Relaxed structures: TiSi2

In TiSi2, one Si atom in 18 was replaced by Zn, Sn or Bi. All runs used one cell of 27 atoms, in which the atoms and the lattice relaxed.

TiSi2 (started in P3212), relaxed in SOGGA (VASP):
{"group": "P6_222", "cell": {"a": 4.669, "c": 6.523}, "sites": [["Si", "6i", 0.1627, 0.3255, 0], ["Ti", "3c", 0, 0.5, "2/3"]]}

Zn substituting for Si in TiSi2 (P3212), 1 in 18, relaxed in r2SCAN (our DFT code):
27
Lattice="-2.3585 -4.0917 6.5835 4.7172 0 6.5835 -2.3585 4.0917 6.5835" pbc="T T T"
Si -1.175 -0.684 4.396
Si 1.134 0.654 4.405
Ti -1.181 2.045 4.403
Zn -2.359 -2.72 6.584
Si -0.057 -1.361 6.586
Ti 2.325 -0.026 6.584
Ti -2.359 0.057 6.584
Si 0.004 1.317 6.585
Si -2.359 2.785 6.584
Ti -1.144 -2.046 8.846
Si 1.143 -0.654 8.764
Si -1.147 0.662 8.787
Si 3.562 0.657 8.806
Ti 1.17 2.057 8.779
Si -1.231 3.454 8.761
Ti 1.144 -2.046 10.905
Si -3.562 0.657 10.945
Si -1.143 -0.654 10.986
Si 1.147 0.662 10.963
Ti -1.17 2.057 10.972
Si 1.231 3.454 10.989
Si 0.058 -1.361 13.164
Ti -2.325 -0.026 13.166
Si -0.004 1.317 13.165
Si -1.134 0.654 15.345
Ti 1.181 2.045 15.348
Si 1.175 -0.684 15.354

Zn substituting for Si in TiSi2 (P3212), 1 in 18, relaxed in PBEsol (our DFT code):
27
Lattice="-2.3478 -4.072 6.563 4.6942 0 6.5625 -2.3478 4.072 6.563" pbc="T T T"
Si -1.175 -0.681 4.38
Si 1.136 0.655 4.391
Ti -1.175 2.036 4.387
Zn -2.348 -2.705 6.563
Si -0.054 -1.363 6.564
Ti 2.315 -0.024 6.563
Ti -2.348 0.054 6.563
Si 0.003 1.321 6.565
Si -2.348 2.764 6.563
Si 1.144 -0.658 8.736
Si -1.212 3.43 8.737
Ti -1.14 -2.036 8.815
Si -1.15 0.664 8.759
Si 3.539 0.66 8.772
Ti 1.165 2.046 8.751
Ti 1.138 -2.036 10.874
Si -3.54 0.66 10.916
Si 1.149 0.664 10.929
Ti -1.166 2.046 10.938
Si -1.146 -0.658 10.952
Si 1.211 3.43 10.952
Si 0.053 -1.363 13.124
Ti -2.316 -0.024 13.125
Si -0.004 1.321 13.123
Si 1.173 -0.681 15.308
Si -1.137 0.655 15.297
Ti 1.174 2.036 15.302

Zn substituting for Si in TiSi2 (P3212), 1 in 18, relaxed in SOGGA (VASP):
27
Lattice="-2.3381 -4.0556 6.5482 4.6766 0 6.5483 -2.3381 4.0556 6.5482" pbc="T T T"
Si -1.169 -0.678 4.37
Si 1.133 0.654 4.381
Ti -1.17 2.028 4.377
Zn -2.338 -2.695 6.548
Si -0.049 -1.356 6.55
Ti 2.308 -0.022 6.549
Ti -2.338 0.051 6.548
Si -2.338 2.753 6.548
Si 0.003 1.316 6.551
Si 1.142 -0.656 8.717
Si -1.146 0.661 8.739
Ti 1.161 2.036 8.732
Si -1.205 3.414 8.719
Ti -1.136 -2.028 8.792
Si 3.526 0.659 8.752
Ti 1.136 -2.028 10.852
Si -1.141 -0.656 10.927
Si -3.525 0.659 10.893
Si 1.146 0.661 10.906
Ti -1.161 2.036 10.913
Si 1.205 3.414 10.926
Si 0.05 -1.356 13.095
Ti -2.308 -0.022 13.096
Si -0.002 1.316 13.094
Si 1.169 -0.678 15.274
Si -1.133 0.654 15.264
Ti 1.17 2.028 15.268

Zn substituting for Si in TiSi2 (P3212), 1 in 18, relaxed in HSE06 (our DFT code):
27
Lattice="-2.3543 -4.0867 6.5631 4.713 0 6.5647 -2.3543 4.0867 6.5631" pbc="T T T"
Si -1.178 -0.689 4.383
Si 1.134 0.655 4.395
Ti -1.18 2.042 4.393
Zn -2.354 -2.71 6.563
Si -0.057 -1.363 6.57
Ti 2.318 -0.032 6.563
Ti -2.354 0.066 6.563
Si 0.005 1.317 6.566
Si -2.354 2.782 6.563
Si 1.147 -0.654 8.736
Si -1.229 3.453 8.734
Ti -1.133 -2.043 8.829
Si -1.145 0.662 8.762
Si 3.554 0.654 8.786
Ti 1.166 2.058 8.751
Ti 1.137 -2.043 10.862
Si -3.55 0.654 10.905
Si 1.15 0.662 10.929
Ti -1.162 2.058 10.94
Si -1.143 -0.654 10.954
Si 1.233 3.453 10.957
Si 0.062 -1.363 13.121
Ti -2.314 -0.032 13.128
Si 0 1.317 13.125
Si 1.182 -0.689 15.308
Si -1.129 0.655 15.296
Ti 1.184 2.042 15.298

Sn substituting for Si in TiSi2 (P3212), 1 in 18, relaxed in r2SCAN (our DFT code):
27
Lattice="-2.3698 -4.1189 6.611 4.7529 0 6.6158 -2.3698 4.1189 6.611" pbc="T T T"
Si -1.15 -0.688 4.43
Si 1.143 0.652 4.424
Ti -1.182 2.057 4.42
Sn -2.37 -2.748 6.611
Si 0.051 -1.29 6.642
Ti 2.346 -0.025 6.623
Ti -2.37 0.064 6.611
Si 0.012 1.33 6.61
Si -2.37 2.707 6.611
Si 1.158 -0.644 8.817
Si -1.139 0.674 8.813
Ti 1.187 2.068 8.816
Si -1.222 3.459 8.813
Ti -1.128 -2.047 8.898
Si 3.532 0.619 8.918
Ti 1.141 -2.047 10.94
Si -3.519 0.619 10.92
Si -1.144 -0.644 11.021
Si 1.152 0.674 11.024
Ti -1.174 2.068 11.022
Si 1.236 3.459 11.025
Si -0.038 -1.29 13.195
Ti -2.332 -0.025 13.215
Si 0.001 1.33 13.228
Si 1.164 -0.688 15.408
Si -1.129 0.652 15.414
Ti 1.195 2.057 15.418

Sn substituting for Si in TiSi2 (P3212), 1 in 18, relaxed in PBEsol (our DFT code):
27
Lattice="-2.3588 -4.0984 6.5902 4.7306 0 6.595 -2.3588 4.0984 6.5902" pbc="T T T"
Si -1.152 -0.69 4.417
Si 1.146 0.655 4.41
Ti -1.176 2.049 4.405
Sn -2.359 -2.731 6.59
Si 0.053 -1.294 6.62
Ti 2.335 -0.023 6.603
Ti -2.359 0.062 6.59
Si 0.011 1.334 6.591
Si -2.359 2.69 6.59
Si 1.159 -0.649 8.789
Si -1.144 0.676 8.786
Ti 1.182 2.057 8.789
Si -1.207 3.437 8.786
Ti -1.124 -2.037 8.867
Si 3.512 0.622 8.888
Ti 1.137 -2.037 10.908
Si -3.499 0.622 10.888
Si -1.146 -0.649 10.986
Si 1.157 0.676 10.989
Ti -1.168 2.057 10.987
Si 1.22 3.437 10.99
Si -0.04 -1.294 13.156
Ti -2.322 -0.023 13.172
Si 0.002 1.334 13.185
Si 1.165 -0.69 15.358
Si -1.133 0.655 15.365
Ti 1.19 2.049 15.37

Sn substituting for Si in TiSi2 (P3212), 1 in 18, relaxed in SOGGA (VASP):
27
Lattice="-2.3481 -4.0819 6.5748 4.7125 0 6.5807 -2.3481 4.0819 6.5748" pbc="T T T"
Si -1.147 -0.687 4.407
Si 1.143 0.653 4.401
Ti -1.17 2.041 4.395
Sn -2.348 -2.721 6.575
Si 0.053 -1.29 6.604
Ti 2.328 -0.022 6.589
Ti -2.348 0.06 6.575
Si 0.012 1.33 6.576
Si -2.348 2.68 6.575
Ti -1.121 -2.029 8.845
Si 1.155 -0.647 8.77
Si -1.14 0.672 8.767
Ti 1.178 2.048 8.769
Si -1.2 3.423 8.766
Si 3.501 0.622 8.867
Ti 1.137 -2.029 10.885
Si -3.485 0.622 10.863
Si -1.139 -0.647 10.961
Si 1.156 0.672 10.964
Ti -1.162 2.048 10.962
Si 1.216 3.423 10.964
Si -0.037 -1.29 13.126
Ti -2.312 -0.022 13.141
Si 0.004 1.33 13.154
Si 1.163 -0.687 15.323
Si -1.127 0.653 15.33
Ti 1.186 2.041 15.335

Sn substituting for Si in TiSi2 (P3212), 1 in 18, relaxed in HSE06 (our DFT code):
27
Lattice="-2.3655 -4.1095 6.5879 4.7437 0 6.5925 -2.3655 4.1095 6.5879" pbc="T T T"
Si -1.15 -0.689 4.414
Si 1.141 0.652 4.409
Ti -1.18 2.052 4.407
Sn -2.365 -2.739 6.588
Si 0.051 -1.29 6.619
Ti 2.341 -0.025 6.6
Ti -2.365 0.067 6.588
Si 0.012 1.328 6.587
Si -2.365 2.702 6.588
Si 1.158 -0.645 8.786
Si -1.139 0.673 8.782
Ti 1.183 2.064 8.785
Si -1.219 3.45 8.781
Ti -1.121 -2.043 8.869
Si 3.526 0.622 8.884
Ti 1.134 -2.043 10.899
Si -3.513 0.622 10.884
Si -1.145 -0.645 10.982
Si 1.152 0.673 10.986
Ti -1.17 2.064 10.983
Si 1.231 3.45 10.987
Si -0.038 -1.29 13.15
Ti -2.328 -0.025 13.168
Si 0 1.328 13.181
Si 1.163 -0.689 15.354
Si -1.128 0.652 15.36
Ti 1.193 2.052 15.362

Bi substituting for Si in TiSi2 (P3212), 1 in 18, relaxed in r2SCAN (our DFT code):
27
Lattice="-2.3789 -4.1373 6.6224 4.772 0 6.6276 -2.3789 4.1373 6.6224" pbc="T T T"
Si -1.129 -0.678 4.444
Si 1.148 0.654 4.431
Ti -1.18 2.074 4.427
Bi -2.379 -2.767 6.622
Ti 2.358 -0.026 6.638
Ti -2.379 0.053 6.622
Si 0.013 1.339 6.62
Si -2.379 2.662 6.622
Si 0.097 -1.261 6.657
Si 1.155 -0.638 8.838
Si -1.142 0.681 8.821
Ti 1.191 2.076 8.832
Si -1.216 3.459 8.84
Ti -1.126 -2.05 8.916
Si 3.498 0.601 8.977
Si -3.484 0.601 10.895
Ti 1.14 -2.05 10.956
Si -1.141 -0.638 11.034
Ti -1.177 2.076 11.04
Si 1.23 3.459 11.032
Si 1.156 0.681 11.052
Si -0.083 -1.261 13.215
Ti -2.344 -0.026 13.234
Si 0.001 1.339 13.252
Si 1.143 -0.678 15.429
Si -1.133 0.654 15.442
Ti 1.194 2.074 15.446

Bi substituting for Si in TiSi2 (P3212), 1 in 18, relaxed in PBEsol (our DFT code):
27
Lattice="-2.3672 -4.1156 6.6016 4.749 0 6.6069 -2.3672 4.1156 6.6016" pbc="T T T"
Si -1.132 -0.683 4.431
Si 1.151 0.657 4.417
Ti -1.174 2.064 4.412
Bi -2.367 -2.751 6.602
Si 0.097 -1.267 6.634
Ti 2.347 -0.024 6.619
Ti -2.367 0.052 6.602
Si 0.013 1.341 6.601
Si -2.367 2.647 6.602
Si 1.156 -0.643 8.81
Si -1.147 0.681 8.795
Ti 1.185 2.065 8.805
Si -1.205 3.44 8.811
Ti -1.123 -2.038 8.886
Si 3.482 0.605 8.946
Ti 1.137 -2.038 10.924
Si -3.467 0.605 10.864
Si -1.141 -0.643 11
Si 1.161 0.681 11.015
Ti -1.171 2.065 11.005
Si 1.219 3.44 10.999
Si -0.082 -1.267 13.176
Ti -2.332 -0.024 13.191
Si 0.002 1.341 13.209
Si 1.146 -0.683 15.379
Si -1.136 0.657 15.393
Ti 1.189 2.064 15.398

Bi substituting for Si in TiSi2 (P3212), 1 in 18, relaxed in SOGGA (VASP):
27
Lattice="-2.3556 -4.0982 6.5858 4.7301 0 6.5926 -2.3556 4.0982 6.5858" pbc="T T T"
Si -1.127 -0.681 4.421
Si 1.149 0.655 4.408
Ti -1.167 2.057 4.402
Bi -2.356 -2.741 6.586
Si 0.096 -1.264 6.619
Ti 2.339 -0.022 6.605
Ti -2.356 0.05 6.586
Si 0.014 1.337 6.586
Si -2.356 2.637 6.586
Si 1.152 -0.642 8.79
Si -1.143 0.678 8.775
Ti 1.182 2.055 8.784
Si -1.198 3.426 8.791
Ti -1.121 -2.031 8.863
Si 3.474 0.606 8.926
Si -3.455 0.606 10.839
Ti 1.14 -2.031 10.901
Si -1.133 -0.642 10.974
Si 1.161 0.678 10.989
Ti -1.163 2.055 10.98
Si 1.216 3.426 10.973
Si -0.077 -1.264 13.145
Ti -2.32 -0.022 13.159
Si 0.005 1.337 13.178
Si 1.146 -0.681 15.343
Si -1.131 0.655 15.356
Ti 1.186 2.057 15.362

Bi substituting for Si in TiSi2 (P3212), 1 in 18, relaxed in HSE06 (our DFT code):
27
Lattice="-2.3739 -4.1253 6.5978 4.7606 0 6.6024 -2.3739 4.1253 6.5978" pbc="T T T"
Si -1.129 -0.679 4.427
Si 1.145 0.655 4.414
Ti -1.177 2.069 4.412
Bi -2.374 -2.757 6.598
Si 0.095 -1.262 6.631
Ti 2.352 -0.025 6.614
Ti -2.374 0.055 6.598
Si 0.013 1.335 6.596
Si -2.374 2.658 6.598
Si 1.153 -0.639 8.805
Si -1.142 0.678 8.787
Ti 1.187 2.07 8.8
Si -1.212 3.449 8.805
Ti -1.121 -2.045 8.884
Si 3.494 0.605 8.94
Ti 1.134 -2.045 10.914
Si -3.481 0.605 10.858
Si -1.14 -0.639 10.993
Si 1.155 0.678 11.011
Ti -1.175 2.07 10.998
Si 1.225 3.449 10.993
Si -0.082 -1.262 13.168
Ti -2.34 -0.025 13.184
Si 0 1.335 13.202
Si 1.142 -0.679 15.371
Si -1.132 0.655 15.384
Ti 1.19 2.069 15.386
